Relaxed point defects in MgZn3Se4 (I-42m)

Each is one defect in a periodic cell, named by the atoms that it adds and removes. Nearby atoms may have rearranged, and its site needn't be the most stable one. Unless it was free, the lattice is the bulk crystal's, which may come from another functional.

One Se vacancy (Mg6Se23Zn18), relaxed in r2SCAN:
47
Lattice="2.8696 -8.6089 -5.732 2.8696 8.6089 -5.732 8.6089 -2.8696 5.732" pbc="T T T"
Zn 8.692 -0.126 -8.612
Zn 5.66 2.928 -8.582
Zn 5.713 -2.851 -8.535
Se 7.132 -4.349 -7.166
Se 10.117 -1.421 -7.15
Se 4.301 4.353 -7.17
Se 4.487 -1.269 -7.132
Zn 6.178 0.45 -6.113
Mg 8.281 2.557 -5.919
Zn 5.728 -5.756 -5.732
Mg 8.586 -2.862 -5.658
Mg 2.957 -2.813 -5.728
Se 7.095 -1.305 -4.325
Se 4.431 1.38 -4.344
Se 10.023 1.397 -4.304
Se 7.132 4.297 -4.309
Se 7.097 -7.143 -4.206
Se 4.351 -4.385 -4.214
Se 10.08 -4.356 -4.207
Se 12.889 -1.409 -4.214
Se 4.339 7.135 -4.234
Zn 5.781 -2.83 -2.884
Zn 2.921 0.014 -2.948
Zn 8.6 -0.034 -2.875
Zn 5.707 2.872 -2.88
Zn 11.424 2.873 -2.903
Zn 8.614 5.684 -2.896
Zn 8.586 -5.728 -2.802
Zn 11.496 -2.906 -2.789
Se 4.252 -1.47 -1.479
Se 1.506 1.466 -1.499
Se 7.207 1.482 -1.459
Se 10.039 -7.196 -1.434
Se 7.082 -4.355 -1.427
Se 9.954 -1.521 -1.438
Se 9.997 4.257 -1.441
Zn 8.637 -8.572 0.047
Zn 2.886 -2.868 0.009
Zn 8.529 -2.942 0.002
Mg 0.023 0.018 -0.008
Mg 5.724 0.005 0.007
Mg 11.447 -0.041 0.046
Zn 8.586 2.862 0.026
Se 9.996 -4.28 1.459
Se 7.198 -1.481 1.477
Se 10 1.493 1.5
Zn 8.605 -0.001 2.87

One Se vacancy (Mg12Se47Zn36, charge +2), relaxed in r2SCAN:
95
Lattice="-8.6089 -8.6089 -5.732 8.6089 -8.6089 -5.732 5.7392 -5.7392 11.4639" pbc="T T T"
Zn -0.371 -13.963 -8.969
Se -1.423 -12.831 -7.171
Se 4.37 -12.833 -7.243
Zn 0.001 -11.399 -5.746
Zn 5.778 -11.436 -5.743
Mg 2.881 -8.6 -5.72
Mg 3.213 -13.997 -5.386
Se 4.369 -15.874 -4.251
Se -4.349 -12.857 -4.274
Se 7.129 -12.863 -4.27
Se 1.333 -12.842 -4.257
Se -1.414 -10.071 -4.266
Se 4.354 -10.093 -4.26
Se 7.114 -7.156 -4.296
Se -4.338 -7.096 -4.275
Se 1.395 -7.126 -4.273
Se 1.427 -18.636 -4.238
Se -1.426 -15.783 -4.234
Zn -5.348 -8.979 -3.233
Zn 5.771 -14.359 -2.851
Zn -2.832 -11.524 -2.869
Zn 8.624 -11.526 -2.855
Zn 0.01 -8.606 -2.889
Zn 5.694 -8.584 -2.859
Zn -2.814 -5.736 -2.853
Zn 2.873 -5.732 -2.893
Zn 2.865 -17.209 -2.816
Zn 0.01 -14.354 -2.815
Zn 2.847 -11.451 -2.845
Se 4.279 -18.692 -1.476
Se 1.484 -15.737 -1.454
Se 7.246 -15.732 -1.484
Se -1.464 -12.964 -1.454
Se 4.251 -12.968 -1.505
Se 1.468 -9.988 -1.471
Se 7.234 -9.98 -1.5
Se -1.453 -7.21 -1.472
Se 4.242 -7.212 -1.478
Se 1.482 -4.264 -1.49
Se -4.223 -10.034 -1.436
Mg 5.755 -17.184 -0.039
Zn 2.89 -14.346 0.005
Zn 8.606 -14.34 0.007
Mg 0.015 -11.477 0.003
Mg 5.713 -11.488 -0.043
Zn -2.807 -8.596 -0.011
Zn 2.864 -8.611 -0.004
Mg 0.018 -5.726 0
Mg 5.698 -5.743 -0.018
Zn 2.87 -2.884 -0.045
Zn 8.256 -8.95 0.376
Se 7.208 -12.935 1.436
Se 4.273 -9.998 1.444
Se 1.448 -1.488 1.447
Se 1.495 -18.694 1.456
Se 7.242 -18.682 1.452
Se -1.471 -15.742 1.459
Se 4.273 -15.749 1.463
Se 9.999 -15.733 1.462
Se -4.259 -12.956 1.453
Se 1.493 -12.957 1.455
Se -1.468 -10 1.459
Se 1.485 -7.216 1.456
Zn 0.009 -14.348 2.835
Zn 5.742 -14.33 2.837
Zn 11.488 -14.347 2.847
Zn -2.872 -11.471 2.832
Zn 2.879 -11.475 2.842
Zn 0.013 -8.61 2.844
Zn 2.877 -5.748 2.843
Zn 2.829 -17.174 2.857
Zn 8.593 -17.156 2.872
Zn 8.581 -11.51 2.888
Zn 5.694 -8.62 2.898
Se -1.386 -12.858 4.222
Se 4.372 -12.849 4.233
Se 1.401 -10.085 4.245
Se 1.386 -15.797 4.27
Se 7.131 -15.791 4.258
Se 10.084 -12.882 4.252
Se 7.132 -10.081 4.254
Se 4.333 -7.123 4.269
Se 1.394 -4.367 4.253
Mg -2.847 -14.324 5.679
Mg 2.905 -14.312 5.689
Zn -0.009 -11.479 5.662
Zn 5.75 -11.478 5.725
Zn 11.455 -11.465 5.678
Mg 2.861 -8.611 5.73
Mg 8.606 -8.617 5.733
Zn 5.747 -5.751 5.731
Mg 2.858 -2.91 5.715
Se 4.352 -10.086 7.189
Zn 5.748 -8.61 8.578
Se 4.278 -7.203 9.978

One Se vacancy (Mg12Se47Zn36, charge -2), relaxed in r2SCAN:
95
Lattice="-8.6089 -8.6089 -5.732 8.6089 -8.6089 -5.732 5.7392 -5.7392 11.4639" pbc="T T T"
Zn -0.2 -14.573 -8.263
Zn 2.789 -16.806 -7.83
Se 4.315 -12.97 -7.158
Se -1.518 -12.744 -7.176
Zn 0.06 -16.336 -6.641
Mg 2.745 -14.787 -6.038
Mg 2.867 -20.057 -5.668
Mg -2.863 -14.337 -5.7
Zn 5.714 -11.562 -5.721
Zn 0.019 -11.508 -5.731
Mg -2.875 -8.599 -5.659
Zn -5.798 -11.368 -5.578
Mg 8.622 -8.646 -5.631
Se 1.36 -18.5 -4.376
Se -1.333 -15.862 -4.354
Se 1.448 -13.041 -4.431
Se 4.362 -15.84 -4.261
Se 4.305 -10.134 -4.296
Se 7.043 -7.148 -4.301
Se 7.152 -12.881 -4.217
Se -1.353 -10.11 -4.242
Se -4.362 -7.19 -4.161
Se 1.41 -7.123 -4.235
Se -7.071 -9.941 -4.064
Zn 2.844 -11.609 -2.974
Zn 2.853 -17.279 -2.926
Zn 0.014 -14.408 -2.946
Zn 5.741 -14.391 -2.851
Zn 8.618 -11.401 -2.857
Zn 5.716 -8.67 -2.897
Zn -2.87 -5.766 -2.875
Zn -2.832 -11.516 -2.83
Zn 0.019 -8.624 -2.837
Zn 2.869 -5.713 -2.814
Se 1.507 -15.747 -1.484
Se -1.413 -13.015 -1.472
Se 4.29 -12.938 -1.469
Se 1.512 -10.068 -1.503
Se 7.29 -9.879 -1.46
Se 4.266 -7.225 -1.464
Se 4.262 -18.685 -1.437
Se 7.205 -15.793 -1.404
Se -4.18 -10.087 -1.413
Se -1.455 -7.235 -1.436
Se 1.492 -4.224 -1.39
Mg 0 -17.196 -0.014
Zn 2.887 -14.353 -0.015
Zn 8.625 -14.365 0.017
Zn -2.859 -14.343 0.014
Mg 0.018 -11.501 0.004
Mg 5.801 -11.401 -0.034
Zn -2.854 -8.664 0.039
Zn 2.884 -8.636 -0.011
Mg 0.008 -5.748 0.032
Mg 5.771 -17.32 0.118
Se 9.994 -15.78 1.513
Se -1.472 -15.739 1.5
Se 4.266 -15.736 1.471
Se 1.496 -12.967 1.491
Se 7.228 -12.933 1.454
Se -1.434 -10.035 1.516
Se 4.27 -10.007 1.49
Se 1.488 -7.245 1.492
Se 4.244 -4.254 1.499
Se 7.13 -18.866 1.66
Zn 8.692 -11.384 2.758
Zn 5.799 -8.57 2.833
Zn 8.602 -17.315 2.899
Zn 2.79 -17.128 2.885
Zn 11.477 -14.358 2.911
Zn -0.02 -14.318 2.913
Zn 5.756 -14.333 2.854
Zn -2.873 -11.479 2.917
Zn 2.869 -11.477 2.91
Zn 0.018 -8.627 2.92
Zn 2.863 -5.726 2.905
Se 10.051 -12.852 4.237
Se 7.154 -10.086 4.245
Se 1.34 -15.775 4.328
Se 7.14 -15.831 4.257
Se -1.414 -12.873 4.33
Se 4.361 -12.882 4.294
Se 1.379 -10.119 4.34
Se 4.36 -7.139 4.275
Se 1.384 -4.338 4.294
Mg 8.6 -14.339 5.72
Zn 5.772 -11.47 5.735
Zn 11.446 -11.479 5.719
Mg 2.887 -8.619 5.76
Zn -0.006 -11.53 5.869
Se 4.38 -10.089 7.229
Se 10.063 -10.064 7.211
Se 4.353 -4.367 7.239
Zn 5.743 -8.604 8.648
Se 4.253 -7.241 10.056

One Se vacancy (Mg12Se47Zn36, charge -1, atomic moments summing to 0.5 μB), relaxed in r2SCAN:
95
Lattice="-8.6089 -8.6089 -5.732 8.6089 -8.6089 -5.732 5.7392 -5.7392 11.4639" pbc="T T T"
Se -1.453 -15.734 -9.927
Zn 0.035 -14.806 -8.046
Se 4.3 -12.963 -7.186
Se -1.406 -12.876 -7.172
Zn 0.1 -16.668 -6.217
Mg 2.679 -14.73 -6.09
Mg 2.844 -20.038 -5.713
Zn 0.021 -11.509 -5.728
Zn 5.704 -11.543 -5.737
Mg -2.85 -8.62 -5.717
Mg 8.6 -8.619 -5.676
Zn -5.76 -11.372 -5.647
Se 1.335 -18.418 -4.435
Se 1.45 -13.013 -4.407
Se -1.386 -15.818 -4.3
Se 4.315 -15.818 -4.336
Se -1.366 -10.107 -4.26
Se 4.32 -10.1 -4.306
Se -4.323 -7.144 -4.255
Se 1.412 -7.123 -4.255
Se 7.14 -12.867 -4.238
Se -7.075 -9.95 -4.128
Zn 2.864 -11.572 -2.966
Zn 2.864 -17.23 -2.918
Zn 0.014 -14.356 -2.911
Zn 5.708 -14.378 -2.893
Zn -2.851 -11.499 -2.858
Zn 8.619 -11.415 -2.867
Zn 0.016 -8.625 -2.866
Zn 5.728 -8.637 -2.898
Zn -2.86 -5.74 -2.884
Zn 2.865 -5.722 -2.822
Zn -5.736 -8.347 -2.54
Se 4.265 -18.689 -1.469
Se 1.494 -15.739 -1.474
Se -1.447 -12.978 -1.469
Se 4.282 -12.947 -1.475
Se 1.503 -10.059 -1.514
Se 7.264 -9.912 -1.463
Se -1.453 -7.222 -1.472
Se 4.256 -7.228 -1.461
Se 7.173 -15.783 -1.43
Se -4.212 -10.028 -1.447
Se 1.488 -4.216 -1.413
Zn 2.907 -20.09 0.033
Mg 0.014 -17.2 0.003
Zn 2.893 -14.356 -0.004
Zn 8.591 -14.359 -0.009
Zn -2.865 -14.347 0.003
Mg 0.018 -11.487 -0.001
Mg 5.779 -11.431 -0.023
Zn -2.843 -8.632 0.015
Zn 2.862 -8.637 -0.018
Mg 0.004 -5.737 0.013
Mg 5.707 -5.711 0.031
Mg 5.776 -17.333 0.105
Se 4.282 -15.752 1.471
Se 9.978 -15.762 1.481
Se -1.476 -15.735 1.486
Se 1.489 -12.967 1.48
Se 7.233 -12.925 1.46
Se -1.454 -10.022 1.49
Se 4.254 -10.015 1.473
Se 1.475 -7.237 1.478
Se 4.224 -4.239 1.497
Se 7.14 -18.885 1.66
Zn 8.653 -11.349 2.759
Zn 5.754 -8.598 2.838
Zn 8.588 -17.299 2.85
Zn 2.887 -17.23 2.88
Zn 11.466 -14.352 2.877
Zn -0.005 -14.337 2.897
Zn 5.758 -14.343 2.857
Zn -2.873 -11.499 2.88
Zn 2.859 -11.481 2.894
Zn -0.007 -8.608 2.904
Zn 2.85 -5.735 2.893
Se 10.091 -12.801 4.22
Se 7.148 -10.064 4.25
Se 1.398 -15.816 4.278
Se 7.145 -15.832 4.252
Se -1.403 -12.878 4.297
Se 4.363 -12.868 4.272
Se 1.374 -10.096 4.306
Se 4.351 -7.134 4.264
Se 1.374 -4.337 4.279
Mg 8.619 -14.313 5.683
Zn 5.767 -11.473 5.73
Mg 2.871 -8.606 5.743
Zn -0.03 -11.47 5.815
Se 4.372 -10.076 7.202
Se 10.085 -10.086 7.212
Se 4.329 -4.349 7.196
Zn 5.736 -8.6 8.63
Se 4.239 -7.228 10.023

One Se vacancy (Mg12Se47Zn36, charge +1, atomic moments summing to 0.3 μB), relaxed in r2SCAN:
95
Lattice="-8.6089 -8.6089 -5.732 8.6089 -8.6089 -5.732 5.7392 -5.7392 11.4639" pbc="T T T"
Zn -0.298 -14.046 -8.878
Se -1.423 -12.829 -7.17
Se 4.255 -12.962 -7.148
Zn 0.119 -17.116 -5.685
Mg 2.705 -14.519 -5.749
Zn 0.032 -11.451 -5.718
Zn 5.693 -11.517 -5.735
Mg 2.875 -8.6 -5.725
Se -1.37 -15.799 -4.259
Se 4.333 -15.829 -4.282
Se -4.345 -12.867 -4.261
Se 1.388 -12.897 -4.281
Se 7.134 -12.864 -4.27
Se -1.397 -10.088 -4.263
Se 4.353 -10.088 -4.263
Se 7.122 -7.158 -4.29
Se -4.343 -7.115 -4.267
Se 1.387 -7.131 -4.268
Se 1.425 -18.596 -4.245
Zn -5.442 -8.909 -3.134
Zn 5.736 -14.337 -2.889
Zn -2.832 -11.516 -2.863
Zn 2.881 -11.495 -2.882
Zn 0.011 -8.617 -2.871
Zn 2.874 -5.746 -2.885
Zn 2.891 -17.211 -2.834
Zn 0.008 -14.338 -2.832
Zn 8.6 -11.498 -2.84
Zn 5.736 -8.63 -2.842
Zn -2.866 -5.723 -2.815
Se 4.283 -18.699 -1.458
Se 1.5 -15.725 -1.455
Se 7.227 -15.731 -1.493
Se 4.298 -12.929 -1.474
Se 1.482 -10.017 -1.489
Se 7.328 -9.903 -1.459
Se -1.465 -7.217 -1.47
Se 4.261 -7.224 -1.485
Se 1.48 -4.275 -1.48
Se -1.469 -12.957 -1.442
Se -4.228 -10.038 -1.427
Mg 0.002 -17.206 -0.005
Mg 5.754 -17.182 -0.023
Zn 8.617 -14.356 0.003
Zn 2.904 -14.321 -0.005
Mg 0.017 -11.472 0.004
Mg 11.456 -11.505 0.019
Mg 5.798 -11.427 -0.03
Zn -2.833 -8.583 0.012
Zn 2.87 -8.625 -0.02
Mg 5.719 -5.765 0.005
Mg 0.01 -5.743 0.007
Zn 2.874 -2.903 -0.029
Se 4.274 -10 1.448
Se 1.455 -1.495 1.446
Se 1.486 -18.692 1.462
Se 7.242 -18.689 1.464
Se 9.991 -15.762 1.479
Se 4.271 -15.733 1.472
Se 1.495 -12.955 1.465
Se 7.23 -12.943 1.45
Se -1.475 -10.001 1.466
Se 1.489 -7.231 1.46
Zn 0.008 -14.349 2.836
Zn 5.752 -14.329 2.849
Zn 2.88 -11.47 2.85
Zn 2.831 -17.175 2.852
Zn 8.622 -17.21 2.919
Zn 11.475 -14.365 2.865
Zn -2.87 -11.479 2.85
Zn 8.601 -11.475 2.869
Zn 0.009 -8.613 2.853
Zn 5.747 -8.619 2.852
Zn 2.879 -5.761 2.863
Se -1.397 -12.884 4.237
Se 4.362 -12.854 4.25
Se 1.383 -15.806 4.272
Se 7.134 -15.809 4.266
Se 10.086 -12.874 4.251
Se 1.392 -10.093 4.266
Se 7.133 -10.081 4.267
Se 4.361 -7.139 4.261
Se 1.398 -4.363 4.256
Mg 2.905 -14.336 5.703
Zn -0.017 -11.501 5.685
Zn 5.737 -11.467 5.741
Zn 11.46 -11.469 5.696
Mg 2.873 -8.609 5.731
Zn 5.737 -5.741 5.74
Se 4.327 -10.095 7.215
Se 7.125 -7.138 7.205
Se 4.343 -4.356 7.209
Zn 5.739 -8.622 8.595
Se 4.231 -7.256 9.995
Mg 5.733 -5.752 11.409

One Se vacancy (Mg6Se23Zn18, charge +2), relaxed in HSE06:
47
Lattice="2.8696 -8.6089 -5.732 2.8696 8.6089 -5.732 8.6089 -2.8696 5.732" pbc="T T T"
Zn 5.769 -2.93 -8.589
Se 4.386 -1.358 -7.261
Se 7.135 -4.376 -7.187
Se 10.079 -1.431 -7.155
Se 4.321 4.345 -7.164
Zn 5.705 -5.778 -5.785
Mg 8.587 -2.925 -5.721
Zn 5.415 -0.318 -5.389
Se 7.141 -7.104 -4.284
Se 4.375 -4.313 -4.305
Se 10.103 -4.34 -4.261
Se 12.857 -1.424 -4.299
Se 4.315 7.111 -4.294
Se 7.171 -1.419 -4.235
Se 10.119 1.343 -4.248
Se 4.318 1.438 -4.242
Se 7.079 4.375 -4.245
Zn 6.096 -8.951 -3.219
Zn 2.532 -5.371 -3.234
Zn 8.662 -5.753 -2.865
Zn 11.426 -2.833 -2.855
Zn 2.822 -0.004 -2.875
Zn 5.721 -2.853 -2.818
Zn 8.597 0.029 -2.826
Zn 5.76 2.856 -2.822
Zn 8.625 5.734 -2.844
Se 10.029 -7.23 -1.487
Se 7.228 -4.272 -1.506
Se 9.979 -1.465 -1.462
Se 4.258 -1.44 -1.47
Se 1.446 1.468 -1.496
Se 7.239 1.5 -1.451
Se 10.006 4.261 -1.47
Zn 8.631 -8.598 -0.051
Mg 11.49 -5.708 -0.075
Zn 8.609 -2.862 -0.005
Zn 2.884 -2.847 -0.048
Mg 5.772 0.02 -0.023
Mg 11.435 -0.012 0
Zn 8.632 2.882 0.015
Mg 6.053 -5.425 0.345
Se 10.001 -4.287 1.438
Se 7.19 -1.493 1.451
Se 10.013 1.482 1.465
Zn 8.607 -0.013 2.815
Zn 8.612 -5.72 2.883
Mg 8.617 -2.868 5.693

One Se vacancy (Mg6Se23Zn18, charge +1, atomic moments summing to 0.3 μB), relaxed in HSE06:
47
Lattice="2.8696 -8.6089 -5.732 2.8696 8.6089 -5.732 8.6089 -2.8696 5.732" pbc="T T T"
Zn 5.747 -2.873 -8.552
Se 7.138 -4.336 -7.159
Se 10.106 -1.435 -7.162
Se 4.466 -1.277 -7.18
Se 4.289 4.35 -7.166
Zn 5.717 -5.769 -5.768
Mg 2.94 -2.792 -5.776
Mg 8.601 -2.882 -5.679
Zn 5.859 0.108 -5.674
Mg 8.428 2.68 -5.749
Se 7.145 -7.109 -4.262
Se 4.37 -4.33 -4.276
Se 12.859 -1.417 -4.273
Se 4.366 1.422 -4.254
Se 10.063 1.375 -4.28
Se 7.12 4.317 -4.285
Se 4.332 7.122 -4.276
Se 10.092 -4.337 -4.218
Se 7.153 -1.387 -4.23
Zn 6.023 -8.875 -3.113
Zn 2.595 -5.445 -3.131
Zn 2.871 -0.012 -2.896
Zn 11.433 2.893 -2.882
Zn 8.631 5.693 -2.883
Zn 8.618 -5.721 -2.808
Zn 5.757 -2.865 -2.818
Zn 11.466 -2.859 -2.806
Zn 8.631 -0.004 -2.828
Zn 5.738 2.893 -2.834
Se 4.258 -1.466 -1.465
Se 1.472 1.467 -1.497
Se 7.234 1.498 -1.46
Se 10.04 -7.193 -1.447
Se 7.104 -4.374 -1.415
Se 9.967 -1.511 -1.42
Se 10.003 4.266 -1.444
Zn 8.622 -8.576 -0.014
Zn 2.888 -2.88 -0.019
Zn 8.54 -2.937 0.008
Mg 0.019 0.016 -0.021
Mg 5.765 0.014 -0.025
Mg 11.436 -0.032 0.035
Zn 8.606 2.877 0.032
Se 10.003 -4.288 1.453
Se 7.196 -1.48 1.465
Se 10.014 1.496 1.493
Zn 8.599 0.006 2.849

One Se vacancy (Mg6Se23Zn18), relaxed in HSE06:
47
Lattice="2.8696 -8.6089 -5.732 2.8696 8.6089 -5.732 8.6089 -2.8696 5.732" pbc="T T T"
Zn 8.697 -0.12 -8.606
Zn 5.659 2.921 -8.58
Zn 5.706 -2.852 -8.531
Se 7.141 -4.334 -7.161
Se 4.301 4.342 -7.153
Se 10.103 -1.429 -7.134
Se 4.488 -1.264 -7.118
Zn 6.185 0.46 -6.125
Mg 8.287 2.562 -5.922
Zn 5.726 -5.753 -5.738
Mg 2.963 -2.81 -5.725
Mg 2.845 2.823 -5.68
Mg 8.581 -2.858 -5.647
Se 4.441 1.375 -4.355
Se 7.085 -1.297 -4.339
Se 10.01 1.405 -4.309
Se 7.137 4.28 -4.315
Se 7.1 -7.132 -4.204
Se 4.353 -4.383 -4.21
Se 10.079 -4.35 -4.219
Se 12.887 -1.419 -4.221
Se 4.337 7.138 -4.229
Zn 5.787 -2.825 -2.885
Zn 2.931 0.018 -2.949
Zn 8.595 -0.04 -2.878
Zn 5.7 2.868 -2.88
Zn 11.433 2.862 -2.904
Zn 8.599 5.687 -2.898
Zn 8.592 -5.718 -2.793
Zn 11.494 -2.912 -2.787
Se 4.261 -1.467 -1.475
Se 1.494 1.454 -1.497
Se 7.201 1.474 -1.466
Se 9.998 4.258 -1.451
Se 10.039 -7.19 -1.419
Se 7.068 -4.364 -1.418
Se 9.969 -1.508 -1.439
Zn 8.629 -8.575 0.046
Zn 2.891 -2.871 0.01
Zn 8.537 -2.94 -0.014
Mg 0.017 0.009 -0.005
Mg 5.725 0.01 0.009
Zn 8.581 2.859 0.017
Se 9.997 -4.277 1.456
Se 7.198 -1.488 1.471
Se 10.003 1.488 1.487
Zn 8.6 0.003 2.873

One Se vacancy (Mg6Se23Zn18, charge -1, atomic moments summing to 0.5 μB), relaxed in HSE06:
47
Lattice="2.8696 -8.6089 -5.732 2.8696 8.6089 -5.732 8.6089 -2.8696 5.732" pbc="T T T"
Mg 5.773 -0.022 -11.405
Zn 5.755 -2.804 -8.6
Zn 8.633 0.272 -8.277
Zn 5.788 2.41 -8.038
Se 7.126 -4.321 -7.194
Se 4.378 -1.359 -7.154
Se 10.149 -1.44 -7.195
Se 4.354 4.357 -7.167
Zn 5.802 0.51 -6.191
Mg 8.443 2.528 -6.109
Zn 5.727 -5.704 -5.683
Mg 8.572 -2.8 -5.728
Zn 11.529 -0.041 -5.694
Zn 5.734 5.77 -5.676
Mg 2.973 -2.933 -5.639
Se 7.029 -1.22 -4.46
Se 10.041 1.394 -4.354
Se 7.186 4.218 -4.409
Se 7.156 -7.131 -4.267
Se 10.06 -4.322 -4.293
Se 4.329 1.425 -4.307
Se 12.942 -1.407 -4.176
Se 4.291 -4.511 -4.086
Se 4.443 7.247 -4.13
Zn 5.741 -2.83 -3.007
Zn 8.568 -0.029 -2.957
Zn 8.611 -5.72 -2.867
Zn 11.488 -2.905 -2.874
Zn 2.88 0.012 -2.889
Zn 11.476 2.825 -2.907
Zn 5.717 2.898 -2.911
Zn 8.604 5.654 -2.936
Se 7.134 -4.282 -1.505
Se 4.267 -1.485 -1.491
Se 9.974 -1.475 -1.502
Se 1.479 1.47 -1.45
Se 7.207 1.475 -1.506
Se 10.039 4.256 -1.47
Se 10.029 -7.19 -1.431
Zn 8.584 -2.914 -0.043
Mg 5.74 -0.005 -0.019
Mg 11.434 0.032 -0.003
Zn 8.588 2.878 -0.029
Se 10.011 -4.287 1.443
Se 7.221 -1.493 1.451
Se 9.982 1.515 1.48
Zn 8.604 0.003 2.883

One Se vacancy (Mg6Se23Zn18, charge -2), relaxed in HSE06:
47
Lattice="2.8696 -8.6089 -5.732 2.8696 8.6089 -5.732 8.6089 -2.8696 5.732" pbc="T T T"
Mg 5.787 -0.061 -11.388
Zn 5.777 -2.806 -8.65
Zn 5.607 2.307 -7.959
Se 10.128 -1.459 -7.266
Se 7.134 -4.323 -7.217
Se 4.319 -1.453 -7.179
Se 4.367 4.4 -7.155
Zn 5.603 0.536 -6.26
Mg 8.545 2.548 -6.106
Mg 8.575 -2.782 -5.761
Zn 5.746 -5.696 -5.677
Zn 11.475 -0.085 -5.743
Mg 2.953 -2.986 -5.633
Zn 5.719 5.799 -5.633
Se 7.034 -1.223 -4.464
Se 7.197 4.199 -4.429
Se 7.181 -7.142 -4.317
Se 10.057 -4.322 -4.325
Se 10.086 1.393 -4.318
Se 12.912 -1.421 -4.246
Se 4.289 1.406 -4.245
Se 4.304 -4.511 -4.087
Se 4.46 7.263 -4.108
Zn 5.76 -2.828 -3.029
Zn 8.591 -0.049 -2.976
Zn 8.592 -5.723 -2.906
Zn 11.504 -2.929 -2.907
Zn 11.488 2.826 -2.887
Zn 5.733 2.889 -2.916
Zn 8.597 5.638 -2.94
Zn 2.86 0 -2.833
Zn 5.832 -7.97 -2.228
Se 7.194 -4.231 -1.518
Se 4.28 -1.501 -1.477
Se 10.025 -1.475 -1.509
Se 7.231 1.459 -1.525
Se 10.039 4.253 -1.474
Se 9.994 -7.202 -1.445
Se 1.455 1.474 -1.428
Zn 8.63 -2.895 -0.048
Mg 5.761 -0.008 -0.032
Mg 11.477 0.035 -0.006
Zn 8.594 2.87 -0.037
Se 7.231 -1.506 1.446
Se 10.025 -4.288 1.45
Se 9.979 1.49 1.464
Zn 8.592 -0.002 2.885
